Relaxed point defects in LaAlTi3Zn3O12 (R-3)

Each is one defect in a periodic cell, named by the atoms that it adds and removes. Nearby atoms may have rearranged, and its site needn't be the most stable one. Unless it was free, the lattice is the bulk crystal's, which may come from another functional.

One O vacancy (Al4La4O47Ti12Zn12), relaxed in r2SCAN:
79
Lattice="0 6.0797 -8.5705 -5.2652 -3.0399 -8.5705 0 0 25.7115" pbc="T T T"
O -3.687 2.843 -12.795
O -4.286 0.677 -11.24
O -2.724 2.706 -10.215
Ti -5.21 0.012 -9.748
Ti -2.626 4.553 -9.621
O -4.662 1.579 -8.633
O -1.567 4.055 -8.078
O -4.312 -1.786 -6.507
O -3.702 2.829 -6.365
Zn -2.566 4.514 -6.368
Al -5.256 -3.019 -5.352
Ti -2.677 1.486 -5.356
O -4.276 0.687 -4.743
La -5.259 3.025 -4.286
O -0.97 4.84 -4.233
O -2.71 2.708 -3.795
Ti -5.24 -0.004 -3.273
Ti -2.637 4.548 -3.192
O -3.691 -0.992 -2.612
O -4.671 1.584 -2.191
Zn -2.649 1.529 -2.142
O -0.604 1.469 -2.044
O -1.56 4.029 -1.63
Al -5.257 3.032 -1.067
O -2.495 0.373 -0.473
O -4.299 -1.77 -0.056
O -3.67 2.813 0.07
Zn -2.535 4.513 0.088
Al -5.251 -3.031 1.079
Ti -2.717 1.451 1.089
Zn -0.378 2.952 1.593
O -4.321 0.66 1.657
O -1.562 0.226 2.087
O -0.989 4.832 2.182
O -2.704 2.698 2.629
Ti -2.63 4.549 3.245
O -3.69 -1.001 3.804
O -4.657 1.584 4.228
Zn -2.622 1.521 4.296
O -0.591 1.45 4.363
O -1.57 4.053 4.785
O -2.55 0.337 5.951
O -4.297 -1.797 6.37
La -0.001 0.026 6.428
Zn -5.249 -0.001 6.455
O -3.699 2.838 6.493
Zn -2.539 4.516 6.516
O -0.994 2.38 6.901
Ti -2.622 1.517 7.506
O -4.292 0.685 8.092
O -1.554 0.221 8.52
La -5.25 3.028 8.577
Zn -0.064 3.035 8.56
O -0.975 4.833 8.616
O -2.703 2.702 9.064
Ti -5.25 -0.012 9.647
O -3.699 -1.007 10.233
Zn -2.628 1.515 10.712
O -4.663 1.576 10.676
O -0.592 1.468 10.782
O -1.573 4.05 11.224
Ti 0 3.034 11.814
O -2.537 0.353 12.375
O -4.311 -1.78 12.799
Zn -5.254 0.032 12.781
Zn -2.597 4.565 12.904
O -0.965 2.385 13.364
Al -5.253 -3.033 13.934
Ti -2.608 1.531 13.922
O -1.574 0.223 14.953
O -0.969 4.829 15.048
O -3.722 -0.998 16.674
Zn -2.625 1.507 17.143
O -0.585 1.465 17.189
Ti -2.671 -1.516 18.268
O -2.516 0.346 18.8
La -0.016 0.013 19.293
O -0.991 2.387 19.753
O -1.557 0.226 21.385
